Relaxed structures from a DFT study of Bi on O's site in free-standing monolayer BiOCl

They can include metastable forms and reference structures, such as a clean host or a free molecule. Learned potentials proposed many of the starting structures, and made any amorphous part.

A slab (Bi51Cl50O49, charge -1), relaxed in HSE06:
150
Lattice="19.2772 0 0 0 19.2772 0 0 0 21" pbc="T T F"
Cl 4.128 4.228 7.507
Cl 15.15 18.899 7.51
Cl 0.251 3.994 7.699
Cl 19.019 19.139 7.699
Cl 7.733 0.009 7.756
Cl 11.545 3.843 7.756
Cl 7.754 3.872 7.788
Cl 15.399 4.036 7.812
Cl 3.897 7.841 7.834
Cl 7.726 7.756 7.794
Cl 11.545 7.757 7.792
Cl 7.717 11.578 7.809
Cl 11.56 11.552 7.809
Cl 15.377 15.289 7.835
Cl 7.732 15.372 7.793
Cl 11.552 15.375 7.795
Cl 3.876 19.094 7.809
Cl 11.523 19.258 7.789
Cl 15.431 7.762 7.874
Cl 19.25 7.795 7.893
Cl 15.464 11.539 7.852
Cl -0.001 11.565 7.904
Cl 3.812 11.592 7.853
Cl 0.024 15.335 7.893
Cl 3.846 15.368 7.874
Bi 16.988 1.619 8.759
Bi 2.292 2.233 8.755
Bi 5.876 1.858 9.182
Bi 9.638 1.926 9.167
Bi 13.402 1.995 9.183
Bi 5.787 5.834 9.178
Bi 9.621 5.812 9.209
Bi 1.934 5.876 9.237
Bi 13.467 5.853 9.218
Bi 9.634 9.661 9.228
Bi 9.639 13.47 9.229
Bi 5.806 17.277 9.219
Bi 9.653 17.319 9.21
Bi 13.487 17.296 9.179
Bi 17.338 17.253 9.241
Bi 17.33 9.64 9.302
Bi 1.951 9.677 9.29
Bi 5.796 9.666 9.257
Bi 13.473 9.651 9.261
Bi 1.943 13.489 9.303
Bi 5.8 13.48 9.261
Bi 13.478 13.464 9.258
Bi 17.324 13.452 9.29
Bi 17.34 5.825 9.392
Bi 1.936 17.304 9.393
O 2.311 3.929 10.132
O 16.965 19.202 10.136
O 9.636 0.001 10.438
O 3.897 1.827 10.39
O 7.713 1.932 10.428
O 11.563 1.92 10.428
O 15.376 2.027 10.392
O 5.771 3.859 10.392
O 9.641 3.852 10.438
O 13.407 3.884 10.414
O 5.867 19.247 10.414
O 13.506 19.27 10.393
Bi 0.002 1.928 10.5
O 7.733 5.795 10.476
O 11.525 5.814 10.483
O 3.937 5.902 10.493
O 15.299 5.865 10.507
O 9.621 7.729 10.47
O 5.833 7.783 10.504
O 13.421 7.761 10.501
O 3.886 9.678 10.522
O 7.733 9.668 10.508
O 11.535 9.659 10.499
O 15.406 9.66 10.529
O 13.472 11.549 10.537
O 5.803 11.582 10.537
O 9.638 11.565 10.504
O 3.868 13.471 10.53
O 7.741 13.471 10.499
O 11.543 13.463 10.508
O 15.389 13.452 10.521
O 13.442 15.347 10.505
O 5.856 15.371 10.501
O 9.654 15.401 10.471
O 15.34 17.227 10.494
O 3.973 17.264 10.506
O 7.751 17.317 10.483
O 11.543 17.335 10.477
O 0.099 5.824 10.608
O 17.34 7.699 10.607
O 1.955 7.796 10.587
O 19.27 9.641 10.574
O 1.925 11.563 10.565
O 17.35 11.568 10.566
O 0.005 13.489 10.574
O 17.319 15.334 10.587
O 1.934 15.431 10.608
O 19.174 17.305 10.611
O 17.27 4.239 10.863
O 2.003 18.891 10.864
Bi 15.377 0.001 11.607
Bi 3.898 3.855 11.605
Bi 7.71 3.874 11.702
Bi 11.522 3.882 11.714
Bi 7.72 7.73 11.746
Bi 11.535 7.729 11.75
Bi 7.739 15.402 11.75
Bi 11.554 15.399 11.747
Bi 7.75 19.249 11.715
Bi 11.564 19.256 11.703
Bi 15.318 3.866 11.759
Bi 3.92 7.729 11.784
Bi 15.372 7.717 11.825
Bi 0.069 7.797 11.818
Bi -0.002 11.564 11.837
Bi 3.881 11.578 11.797
Bi 7.731 11.566 11.78
Bi 11.543 11.564 11.78
Bi 15.394 11.552 11.797
Bi 19.207 15.334 11.82
Bi 3.901 15.412 11.827
Bi 15.355 15.401 11.786
Bi 3.953 19.266 11.759
Bi 18.964 4.218 12.24
Bi 0.306 18.913 12.24
Cl 9.639 1.927 13.099
Cl 13.414 1.899 13.109
Cl 5.863 1.953 13.109
Cl 5.836 5.77 13.129
Cl 13.44 17.359 13.128
Cl 9.614 5.733 13.152
Cl 2.102 5.808 13.192
Cl 13.366 5.819 13.167
Cl 9.626 9.64 13.198
Cl 13.446 9.649 13.211
Cl 1.917 9.66 13.246
Cl 5.834 9.658 13.212
Cl 17.327 9.683 13.214
Cl 1.949 13.451 13.214
Cl 5.83 13.482 13.211
Cl 9.651 13.49 13.198
Cl 13.442 13.472 13.212
Cl 17.357 13.472 13.247
Cl 5.91 17.313 13.167
Cl 17.173 17.319 13.192
Cl 9.664 17.398 13.152
Cl 2.065 1.679 13.299
Cl 17.208 2.175 13.301
Cl 16.984 6.057 13.493
Cl 2.288 17.074 13.491

A slab (Bi51Cl50O49, charge -1), relaxed in HSE06:
150
Lattice="19.2772 0 0 0 19.2772 0 0 0 21" pbc="T T F"
Cl 4.136 4.22 7.514
Cl 15.143 18.911 7.514
Cl 0.249 3.996 7.707
Cl 19.031 19.136 7.709
Cl 7.735 0.011 7.758
Cl 11.546 3.845 7.758
Cl 7.756 3.874 7.79
Cl 15.399 4.035 7.814
Cl 3.898 7.836 7.837
Cl 7.726 7.758 7.795
Cl 11.547 7.761 7.794
Cl 7.718 11.579 7.809
Cl 11.561 11.554 7.809
Cl 15.38 15.297 7.837
Cl 7.731 15.372 7.794
Cl 11.553 15.375 7.796
Cl 3.877 19.096 7.815
Cl 11.522 19.26 7.79
Cl 15.43 7.762 7.875
Cl 19.253 7.794 7.892
Cl 15.469 11.541 7.854
Cl 0.001 11.567 7.906
Cl 3.81 11.592 7.853
Cl 0.025 15.339 7.893
Cl 3.851 15.369 7.875
Bi 16.983 1.618 8.76
Bi 2.296 2.237 8.76
Bi 5.877 1.862 9.184
Bi 9.64 1.927 9.169
Bi 13.402 1.994 9.184
Bi 5.79 5.835 9.179
Bi 9.625 5.811 9.212
Bi 1.939 5.883 9.243
Bi 13.474 5.852 9.219
Bi 9.638 9.662 9.228
Bi 9.641 13.471 9.228
Bi 17.341 17.249 9.244
Bi 5.805 17.28 9.22
Bi 9.655 17.322 9.212
Bi 13.49 17.297 9.18
Bi 17.331 9.64 9.303
Bi 1.953 9.68 9.292
Bi 5.801 9.668 9.258
Bi 13.474 9.65 9.261
Bi 1.947 13.492 9.303
Bi 5.804 13.483 9.261
Bi 13.478 13.465 9.259
Bi 17.326 13.453 9.293
Bi 17.348 5.825 9.394
Bi 1.932 17.308 9.395
O 2.315 3.934 10.137
O 16.964 19.199 10.138
O 9.637 0.002 10.441
O 3.901 1.831 10.391
O 7.715 1.933 10.431
O 11.564 1.922 10.431
O 15.378 2.024 10.392
O 5.775 3.864 10.395
O 9.642 3.853 10.441
O 13.411 3.884 10.416
O 5.869 19.249 10.417
O 13.504 19.269 10.396
Bi 0.001 1.927 10.49
O 7.736 5.797 10.478
O 11.527 5.814 10.485
O 3.942 5.906 10.496
O 15.302 5.867 10.508
O 9.624 7.732 10.471
O 5.836 7.787 10.506
O 13.422 7.762 10.5
O 3.888 9.68 10.523
O 7.735 9.67 10.508
O 11.537 9.661 10.5
O 15.41 9.662 10.53
O 13.474 11.55 10.538
O 5.805 11.582 10.538
O 9.64 11.566 10.504
O 3.869 13.47 10.53
O 7.743 13.471 10.5
O 11.544 13.463 10.508
O 15.391 13.452 10.523
O 13.443 15.346 10.507
O 5.858 15.37 10.5
O 9.655 15.401 10.472
O 15.336 17.227 10.497
O 3.977 17.265 10.509
O 7.752 17.318 10.485
O 11.543 17.335 10.478
O 0.1 5.828 10.611
O 17.342 7.7 10.609
O 1.958 7.797 10.589
O 19.272 9.641 10.576
O 1.925 11.564 10.566
O 17.353 11.569 10.566
O 0.007 13.492 10.576
O 17.321 15.336 10.59
O 1.936 15.432 10.61
O 19.179 17.305 10.613
O 17.274 4.239 10.864
O 2.006 18.893 10.864
Bi 3.898 3.859 11.609
Bi 15.38 19.274 11.61
Bi 7.713 3.875 11.704
Bi 11.527 3.881 11.716
Bi 7.725 7.732 11.747
Bi 11.539 7.727 11.75
Bi 11.554 15.401 11.747
Bi 7.752 19.252 11.716
Bi 11.567 19.257 11.704
Bi 15.324 3.864 11.759
Bi 3.924 7.733 11.787
Bi 15.374 7.716 11.827
Bi 0.067 7.798 11.822
Bi 0.001 11.565 11.838
Bi 3.885 11.581 11.797
Bi 7.734 11.568 11.78
Bi 11.545 11.565 11.78
Bi 15.394 11.55 11.797
Bi 19.213 15.332 11.824
Bi 3.905 15.417 11.827
Bi 7.741 15.405 11.75
Bi 15.356 15.399 11.787
Bi 3.955 19.269 11.759
Bi 18.975 4.211 12.236
Bi 0.304 18.92 12.236
Cl 9.639 1.929 13.1
Cl 13.416 1.902 13.111
Cl 5.863 1.952 13.112
Cl 5.837 5.774 13.131
Cl 13.441 17.359 13.132
Cl 9.616 5.737 13.154
Cl 2.107 5.806 13.19
Cl 13.373 5.822 13.169
Cl 9.628 9.642 13.199
Cl 1.919 9.659 13.248
Cl 5.833 9.66 13.214
Cl 13.451 9.651 13.212
Cl 17.331 9.681 13.216
Cl 1.948 13.451 13.216
Cl 5.83 13.48 13.212
Cl 9.651 13.49 13.199
Cl 13.445 13.472 13.214
Cl 17.361 13.473 13.249
Cl 5.906 17.312 13.169
Cl 17.172 17.326 13.191
Cl 9.663 17.395 13.154
Cl 2.063 1.691 13.286
Cl 17.218 2.166 13.288
Cl 16.999 6.06 13.486
Cl 2.28 17.071 13.486

A slab (Bi51Cl50O49, charge -2, net moment 1 μB), relaxed in HSE06:
150
Lattice="19.2772 0 0 0 19.2772 0 0 0 21" pbc="T T F"
Cl 4.134 4.216 7.49
Cl 15.145 18.914 7.49
Cl 7.73 0.003 7.74
Cl 11.546 3.853 7.74
Cl 0.242 3.984 7.681
Cl 19.029 19.157 7.681
Cl 7.754 3.878 7.769
Cl 15.398 4.037 7.789
Cl 3.893 7.841 7.82
Cl 7.724 7.759 7.776
Cl 11.547 7.761 7.778
Cl 15.465 11.539 7.839
Cl 3.811 11.592 7.838
Cl 7.714 11.578 7.792
Cl 11.563 11.555 7.793
Cl 15.386 15.291 7.82
Cl 7.728 15.371 7.777
Cl 11.553 15.374 7.776
Cl 3.873 19.092 7.789
Cl 11.522 19.255 7.77
Cl 15.434 7.763 7.861
Cl 19.245 7.794 7.876
Cl 0.001 11.566 7.89
Cl 0.032 15.339 7.878
Cl 3.841 15.37 7.862
Bi 16.989 1.628 8.755
Bi 2.288 2.228 8.756
Bi 5.868 1.861 9.181
Bi 9.639 1.927 9.165
Bi 13.408 1.995 9.182
Bi 5.792 5.834 9.174
Bi 9.626 5.809 9.206
Bi 13.474 5.85 9.221
Bi 1.938 5.882 9.24
Bi 9.637 9.66 9.227
Bi 9.64 13.473 9.227
Bi 5.803 17.283 9.22
Bi 9.652 17.324 9.206
Bi 13.485 17.298 9.176
Bi 17.337 17.252 9.241
Bi 17.332 9.637 9.304
Bi 1.951 9.679 9.292
Bi 5.798 9.669 9.254
Bi 13.476 9.65 9.261
Bi 1.944 13.494 9.304
Bi 5.801 13.483 9.262
Bi 13.479 13.464 9.255
Bi 17.325 13.453 9.292
Bi 17.348 5.823 9.4
Bi 1.931 17.308 9.401
O 2.31 3.929 10.126
O 16.967 19.204 10.127
O 9.636 0.002 10.433
O 3.897 1.826 10.387
O 7.714 1.933 10.424
O 11.563 1.923 10.424
O 15.379 2.029 10.39
O 5.771 3.861 10.389
O 9.641 3.854 10.434
O 13.41 3.884 10.414
O 5.866 19.249 10.413
O 13.506 19.271 10.39
Bi 0 1.925 10.5
O 7.732 5.798 10.47
O 11.527 5.813 10.48
O 3.934 5.902 10.488
O 15.303 5.861 10.511
O 9.624 7.731 10.466
O 5.831 7.781 10.498
O 13.424 7.759 10.501
O 3.885 9.678 10.519
O 7.732 9.667 10.503
O 11.538 9.66 10.497
O 15.407 9.659 10.53
O 5.803 11.581 10.533
O 9.638 11.566 10.5
O 13.474 11.552 10.534
O 3.87 13.473 10.53
O 7.739 13.472 10.497
O 11.544 13.466 10.503
O 15.392 13.454 10.52
O 5.853 15.374 10.501
O 9.653 15.401 10.466
O 13.446 15.352 10.499
O 15.345 17.231 10.488
O 3.973 17.271 10.51
O 7.75 17.32 10.48
O 11.545 17.335 10.47
O 0.101 5.825 10.612
O 17.343 7.698 10.61
O 1.956 7.794 10.586
O 19.272 9.641 10.575
O 1.926 11.563 10.566
O 17.351 11.568 10.566
O 0.005 13.49 10.576
O 17.321 15.338 10.586
O 1.933 15.434 10.611
O 19.174 17.309 10.614
O 17.276 4.237 10.873
O 2.001 18.895 10.874
Bi 15.381 0 11.599
Bi 3.895 3.858 11.599
Bi 7.71 3.872 11.695
Bi 11.525 3.879 11.708
Bi 7.723 7.728 11.738
Bi 11.536 7.726 11.745
Bi 7.741 15.407 11.745
Bi 11.555 15.404 11.739
Bi 7.751 19.254 11.707
Bi 11.567 19.26 11.696
Bi 15.325 3.867 11.761
Bi 3.923 7.731 11.779
Bi 15.371 7.72 11.824
Bi 0.067 7.797 11.818
Bi -0.001 11.566 11.834
Bi 3.881 11.579 11.793
Bi 7.732 11.568 11.773
Bi 11.545 11.565 11.773
Bi 15.395 11.553 11.793
Bi 19.21 15.335 11.819
Bi 3.906 15.413 11.825
Bi 15.356 15.402 11.78
Bi 3.953 19.268 11.759
Bi 18.978 4.215 12.243
Bi 0.299 18.913 12.244
Cl 9.638 1.928 13.11
Cl 13.41 1.896 13.124
Cl 5.867 1.959 13.123
Cl 5.836 5.772 13.138
Cl 13.44 17.362 13.138
Cl 9.612 5.74 13.161
Cl 2.109 5.805 13.209
Cl 13.363 5.821 13.18
Cl 9.627 9.642 13.207
Cl 5.833 9.657 13.222
Cl 13.446 9.651 13.224
Cl 17.327 9.682 13.23
Cl 1.95 13.45 13.23
Cl 5.83 13.481 13.224
Cl 9.649 13.49 13.208
Cl 13.443 13.475 13.223
Cl 5.913 17.313 13.179
Cl 17.166 17.326 13.212
Cl 9.664 17.393 13.161
Cl 2.059 1.698 13.309
Cl 17.225 2.177 13.321
Cl 1.925 9.658 13.259
Cl 17.354 13.473 13.26
Cl 16.99 6.06 13.508
Cl 2.29 17.072 13.51

A slab (Bi51Cl50O49, charge -2, net moment 1 μB), relaxed in HSE06:
150
Lattice="19.2772 0 0 0 19.2772 0 0 0 21" pbc="T T F"
Cl 3.916 4.688 7.24
Cl 0.007 4.379 7.815
Cl 15.096 18.933 7.816
Cl 18.818 19.076 7.751
Cl 11.516 3.846 8.047
Cl 15.38 4.065 8.037
Cl 3.947 19.008 8.034
Cl 7.721 3.854 8.086
Cl 7.719 7.759 8.071
Cl 11.536 7.754 8.076
Cl 15.401 7.795 8.118
Cl 19.249 7.927 8.106
Cl 3.897 7.996 8.07
Cl 7.735 11.593 8.12
Cl 11.564 11.554 8.112
Cl 15.442 11.572 8.136
Cl 15.362 15.31 8.121
Cl 7.767 15.359 8.127
Cl 11.551 15.375 8.105
Cl 7.762 19.228 8.096
Cl 11.495 19.26 8.097
Cl 0.014 11.629 8.179
Cl 3.857 11.647 8.158
Cl 0.039 15.349 8.177
Cl 3.884 15.355 8.188
Bi 2.698 2.489 8.318
Bi 17.065 1.627 9.024
Bi 1.983 5.96 9.359
Bi 9.612 1.919 9.496
Bi 13.421 1.968 9.466
Bi 9.636 5.793 9.502
Bi 13.494 5.843 9.488
Bi 17.4 5.809 9.525
Bi 5.825 5.883 9.467
Bi 9.655 9.658 9.545
Bi 13.499 17.3 9.485
Bi 17.371 17.27 9.504
Bi 5.799 1.772 9.566
Bi 1.951 9.727 9.574
Bi 5.802 9.699 9.556
Bi 13.502 9.652 9.555
Bi 17.356 9.657 9.584
Bi 1.95 13.52 9.627
Bi 5.82 13.486 9.613
Bi 9.664 13.47 9.569
Bi 13.501 13.469 9.572
Bi 17.351 13.477 9.603
Bi 5.854 17.244 9.595
Bi 9.667 17.315 9.558
Bi 2.031 17.32 9.719
O 2.573 3.94 9.986
Bi 0.419 1.944 10.234
O 17.069 19.233 10.45
O 5.735 3.888 10.643
O 13.502 0.008 10.694
O 11.57 1.931 10.726
O 15.384 2.003 10.658
O 9.629 3.857 10.747
O 13.443 3.878 10.694
O 7.705 5.801 10.741
O 3.907 5.984 10.691
O 9.64 0.008 10.783
O 7.696 1.919 10.79
O 0.131 5.816 10.756
O 11.539 5.8 10.761
O 15.329 5.844 10.761
O 9.631 7.715 10.769
O 13.447 7.748 10.779
O 17.366 7.718 10.83
O 1.943 7.84 10.818
O 5.849 7.779 10.762
O 11.554 9.644 10.805
O 3.899 9.703 10.811
O 7.747 9.67 10.82
O 15.422 9.663 10.814
O 19.269 9.681 10.848
O 13.49 11.546 10.841
O 9.666 11.552 10.831
O 7.775 13.46 10.847
O 11.571 13.456 10.842
O 15.401 13.465 10.829
O 9.688 15.386 10.817
O 13.456 15.362 10.814
O 4.008 17.218 10.847
O 11.557 17.345 10.816
O 15.352 17.263 10.777
O 19.208 17.334 10.835
O 5.892 19.165 10.799
O 4.08 1.768 10.946
O 17.307 4.122 10.911
O 1.938 11.591 10.884
O 5.82 11.591 10.87
O 17.355 11.59 10.865
O 0.013 13.514 10.879
O 3.884 13.489 10.871
O 1.953 15.444 10.921
O 5.892 15.354 10.881
O 17.329 15.365 10.876
O 7.794 17.291 10.858
O 2.109 18.865 11.206
Bi 3.852 3.811 11.748
Bi 15.426 0.024 11.882
Bi 7.689 3.864 12.005
Bi 11.552 3.874 11.996
Bi 15.386 3.875 11.953
Bi 3.885 7.717 12.038
Bi 7.724 7.728 12.036
Bi 11.567 7.713 12.033
Bi 0.065 7.755 12.047
Bi 11.6 19.268 12.016
Bi 15.428 7.694 12.068
Bi 0.003 11.58 12.135
Bi 3.884 11.576 12.116
Bi 7.754 11.553 12.107
Bi 11.575 11.553 12.094
Bi 15.416 11.556 12.093
Bi 7.776 15.384 12.117
Bi 11.59 15.401 12.074
Bi 15.392 15.431 12.083
Bi 19.23 15.418 12.121
Bi 7.782 19.248 12.079
Bi 19.068 4.048 12.198
Bi 3.902 15.41 12.182
Bi 3.985 19.269 12.196
Bi 0.247 19.145 12.295
Cl 13.459 1.928 13.409
Cl 9.649 1.966 13.425
Cl 17.384 2.011 13.36
Cl 9.601 5.728 13.443
Cl 5.79 5.781 13.385
Cl 13.414 5.794 13.447
Cl 2.014 5.852 13.399
Cl 5.934 1.991 13.529
Cl 5.846 9.637 13.515
Cl 9.645 9.605 13.516
Cl 13.472 9.617 13.511
Cl 1.907 9.657 13.533
Cl 17.339 9.664 13.507
Cl 1.946 13.451 13.543
Cl 13.473 13.468 13.538
Cl 17.198 17.31 13.471
Cl 9.703 17.4 13.515
Cl 13.465 17.381 13.453
Cl 2.017 1.73 13.56
Cl 17.111 5.978 13.622
Cl 5.849 13.454 13.566
Cl 9.692 13.457 13.554
Cl 17.353 13.493 13.552
Cl 5.948 17.242 13.572
Cl 2.109 17.058 13.76

A slab (Bi51Cl50O49, charge +2, net moment 1 μB), relaxed in rev-vdW-DF2:
150
Lattice="19.3842 0 0 0 19.3842 0 0 0 21" pbc="T T F"
Bi 16.178 1.932 7.223
Cl 15.546 4.463 7.944
Cl 15.55 18.787 7.933
Cl 19.341 3.911 8.338
Cl 19.341 19.348 8.338
Cl 7.758 0.001 8.391
Cl 11.667 0.006 8.389
Cl 3.802 0.07 8.355
Cl 3.802 3.805 8.355
Cl 7.758 3.875 8.391
Cl 11.667 3.87 8.39
Cl 3.866 7.731 8.417
Cl 7.74 7.729 8.424
Cl 0.029 7.794 8.417
Cl 11.627 7.772 8.421
Cl 15.505 7.871 8.431
Cl 0.008 11.63 8.431
Cl 3.904 11.63 8.418
Cl 7.744 11.63 8.429
Cl 11.609 11.63 8.438
Cl 15.503 11.63 8.442
Cl 15.504 15.388 8.43
Cl 0.03 15.465 8.417
Cl 3.866 15.529 8.417
Cl 7.74 15.532 8.424
Cl 11.627 15.488 8.42
Bi 2.106 1.938 9.649
Bi 5.901 1.938 9.753
Bi 9.721 1.938 9.767
Bi 13.563 1.938 9.782
Bi 1.923 5.838 9.785
Bi 5.827 5.819 9.789
Bi 9.695 5.818 9.789
Bi 13.542 5.885 9.792
Bi 17.459 5.908 9.789
Bi 1.956 9.704 9.786
Bi 5.826 9.696 9.788
Bi 9.688 9.693 9.813
Bi 13.556 9.717 9.816
Bi 17.429 9.722 9.807
Bi 13.556 13.543 9.816
Bi 17.429 13.537 9.807
Bi 1.956 13.556 9.786
Bi 5.826 13.564 9.788
Bi 9.688 13.566 9.812
Bi 1.923 17.422 9.785
Bi 5.826 17.442 9.789
Bi 9.694 17.442 9.788
Bi 13.542 17.374 9.791
Bi 17.459 17.352 9.789
Bi 17.733 1.937 9.902
O 13.62 0.003 10.994
O 1.83 0.073 11.031
O 3.882 1.938 10.981
O 7.774 1.938 11.048
O 11.665 1.938 11.033
O 15.597 1.938 10.985
O 1.83 3.803 11.031
O 13.619 3.873 10.996
O 17.47 3.988 11.033
O 15.506 5.858 11.045
O 15.506 17.402 11.044
O 17.47 19.271 11.032
O 5.814 0.017 11.054
O 9.71 0.005 11.061
O 5.814 3.859 11.054
O 9.71 3.871 11.061
O 3.836 5.776 11.059
O 7.751 5.8 11.063
O 11.641 5.821 11.072
O 0.027 5.891 11.11
O 5.804 7.722 11.072
O 9.686 7.739 11.088
O 1.953 7.772 11.076
O 13.557 7.781 11.099
O 17.456 7.799 11.114
O 0.021 9.719 11.082
O 3.901 9.687 11.086
O 7.742 9.674 11.096
O 11.605 9.697 11.106
O 15.496 9.706 11.106
O 1.967 11.63 11.091
O 5.826 11.63 11.072
O 9.669 11.63 11.097
O 13.552 11.63 11.124
O 17.443 11.63 11.12
O 0.021 13.541 11.082
O 3.901 13.573 11.086
O 7.742 13.586 11.096
O 11.605 13.563 11.106
O 15.496 13.553 11.106
O 1.953 15.488 11.076
O 5.804 15.538 11.072
O 9.686 15.521 11.088
O 13.557 15.48 11.098
O 17.456 15.461 11.114
O 0.027 17.369 11.11
O 11.642 17.439 11.071
O 3.836 17.484 11.059
O 7.751 17.46 11.062
Bi 3.873 0.022 12.317
Bi 7.763 -0.001 12.347
Bi 15.537 0.007 12.285
Bi 3.873 3.854 12.317
Bi 7.763 3.877 12.347
Bi 11.647 3.884 12.343
Bi 15.537 3.868 12.286
Bi 3.891 7.766 12.343
Bi 3.891 15.494 12.343
Bi 11.647 19.377 12.342
Bi 7.755 7.748 12.368
Bi 11.615 7.763 12.389
Bi 15.488 7.774 12.368
Bi 0.012 7.855 12.38
Bi 0.017 11.63 12.381
Bi 3.892 11.63 12.368
Bi 7.744 11.63 12.375
Bi 11.612 11.63 12.393
Bi 15.499 11.63 12.405
Bi 0.012 15.404 12.38
Bi 7.755 15.512 12.368
Bi 11.615 15.497 12.388
Bi 15.488 15.487 12.367
Bi 0.01 4.107 12.46
Bi 0.01 19.153 12.46
Cl 1.855 1.938 13.647
Cl 17.511 1.937 13.598
Cl 5.766 1.938 13.692
Cl 9.739 1.937 13.699
Cl 13.612 1.937 13.662
Cl 5.776 5.748 13.711
Cl 9.704 5.772 13.724
Cl 13.584 5.789 13.705
Cl 5.809 9.657 13.738
Cl 5.809 13.604 13.738
Cl 5.776 17.512 13.71
Cl 9.705 17.488 13.724
Cl 13.584 17.471 13.704
Cl 1.864 5.73 13.775
Cl 17.526 5.79 13.777
Cl 1.968 9.687 13.759
Cl 9.664 9.666 13.753
Cl 13.557 9.677 13.762
Cl 17.464 9.699 13.768
Cl 1.968 13.573 13.759
Cl 9.665 13.595 13.753
Cl 13.557 13.583 13.761
Cl 17.464 13.562 13.768
Cl 1.864 17.529 13.775
Cl 17.525 17.47 13.776

A slab (Bi51Cl50O49, charge +1), relaxed in r2SCAN+rVV10:
150
Lattice="19.2536 0 0 0 19.2536 0 0 0 21" pbc="T T F"
Cl 15.118 18.419 7.429
Cl 0.345 4.196 7.898
Cl 4.024 4.116 8.015
Cl 15.477 4.079 7.967
Cl 19.208 19.173 8.047
Cl 7.678 0.024 8.119
Cl 11.504 3.888 8.073
Cl 15.327 15.131 8.087
Cl 0.047 15.289 8.116
Cl 11.475 15.302 8.101
Cl 7.681 15.373 8.148
Cl 3.862 19.218 8.127
Cl 11.448 19.229 8.068
Cl 7.709 3.886 8.152
Cl 7.716 7.729 8.183
Cl 11.572 7.69 8.168
Cl 15.481 7.692 8.185
Cl 0.038 7.772 8.205
Cl 3.907 7.792 8.189
Cl 0.02 11.534 8.186
Cl 7.704 11.532 8.178
Cl 11.535 11.469 8.166
Cl 15.4 11.463 8.167
Cl 3.863 11.565 8.186
Cl 3.852 15.391 8.177
Bi 16.356 1.465 8.517
Bi 2.235 2.279 9.192
Bi 17.221 17.124 9.347
Bi 13.195 1.969 9.409
Bi 13.372 17.19 9.405
Bi 5.838 1.924 9.515
Bi 9.543 1.923 9.5
Bi 13.484 5.804 9.511
Bi 9.601 13.441 9.545
Bi 13.437 13.394 9.527
Bi 17.299 13.398 9.528
Bi 1.924 13.513 9.545
Bi 5.746 17.311 9.516
Bi 9.573 17.296 9.508
Bi 5.82 5.85 9.573
Bi 9.622 5.793 9.558
Bi 17.43 5.791 9.552
Bi 1.992 5.92 9.563
Bi 9.626 9.619 9.571
Bi 13.478 9.609 9.556
Bi 17.338 9.619 9.556
Bi 1.971 9.699 9.579
Bi 5.803 9.671 9.58
Bi 5.768 13.488 9.555
Bi 1.859 17.38 9.557
Bi 18.691 1.893 10.089
O 16.756 19.124 10.067
O 15.309 1.989 10.422
O 13.443 19.214 10.559
O 11.506 1.918 10.735
O 3.868 1.962 10.726
O 13.417 3.841 10.686
O 2.029 3.936 10.71
O 15.484 5.713 10.741
O 15.29 17.129 10.66
O 5.778 0.016 10.76
O 7.69 1.934 10.788
O 5.791 3.871 10.791
O 9.622 3.852 10.789
O 11.556 5.787 10.793
O 13.519 7.659 10.821
O 17.372 7.694 10.837
O 11.565 9.583 10.834
O 15.413 9.594 10.837
O 0.012 9.672 10.84
O 9.622 11.52 10.841
O 13.463 11.498 10.835
O 17.32 11.541 10.843
O 11.505 13.415 10.823
O 15.362 13.413 10.789
O 3.848 13.499 10.825
O 7.702 13.47 10.832
O 19.25 13.477 10.813
O 13.388 15.297 10.766
O 17.285 15.318 10.778
O 1.888 15.442 10.814
O 5.784 15.406 10.807
O 9.605 15.38 10.786
O 3.852 17.335 10.782
O 7.689 17.323 10.794
O 11.498 17.288 10.757
O 19.121 17.348 10.763
O 1.878 19.209 10.845
O 9.596 19.248 10.757
O 17.6 3.865 10.857
O 7.722 5.798 10.852
O 0.107 5.882 10.903
O 3.916 5.852 10.863
O 9.632 7.7 10.852
O 1.977 7.807 10.894
O 5.809 7.757 10.868
O 7.716 9.636 10.86
O 3.891 9.677 10.862
O 1.937 11.579 10.855
O 5.79 11.582 10.853
Bi 15.343 19.18 11.733
Bi 15.453 3.719 11.865
Bi 3.822 0.024 12
Bi 3.903 3.883 12.027
Bi 15.327 15.345 12.023
Bi 19.182 15.408 12.03
Bi 11.52 19.186 11.997
Bi 7.717 3.869 12.089
Bi 11.561 3.867 12.055
Bi 7.729 7.73 12.132
Bi 11.561 7.687 12.097
Bi 15.418 7.678 12.058
Bi 3.919 7.782 12.129
Bi 0.052 7.871 12.126
Bi 11.538 11.526 12.106
Bi 15.393 11.527 12.101
Bi 0.007 11.615 12.112
Bi 3.861 11.611 12.118
Bi 7.704 11.566 12.117
Bi 3.827 15.435 12.081
Bi 7.679 15.398 12.072
Bi 11.513 15.352 12.052
Bi 7.681 19.231 12.064
Bi 0.105 19.134 12.246
Bi 0.045 4.219 12.331
Cl 13.535 1.895 13.245
Cl 17.287 1.923 13.347
Cl 13.472 17.36 13.325
Cl 17.193 17.371 13.301
Cl 1.841 1.878 13.379
Cl 5.782 1.935 13.417
Cl 9.662 1.896 13.395
Cl 13.563 5.644 13.376
Cl 5.784 17.356 13.426
Cl 9.65 17.383 13.425
Cl 9.671 5.731 13.47
Cl 5.807 5.756 13.482
Cl 13.522 9.544 13.469
Cl 9.66 9.591 13.5
Cl 17.317 9.612 13.488
Cl 1.931 9.685 13.527
Cl 5.803 9.655 13.519
Cl 13.44 13.439 13.463
Cl 1.909 13.516 13.461
Cl 5.784 13.519 13.48
Cl 9.63 13.47 13.477
Cl 17.314 13.473 13.46
Cl 2.024 17.255 13.518
Cl 17.458 5.706 13.566
Cl 1.95 5.803 13.571
